Relaxed crystal structures

V3GeC (Cmcm), relaxed in PBEsol:
{"group": "Cmcm", "cell": {"a": 3.028, "b": 9.909, "c": 7.795}, "sites": [["V", "4c", 0, 0.0411, 0.25], ["V", "8f", 0, 0.3705, 0.0468], ["Ge", "4c", 0, 0.7449, 0.25], ["C", "4a", 0, 0, 0]]}
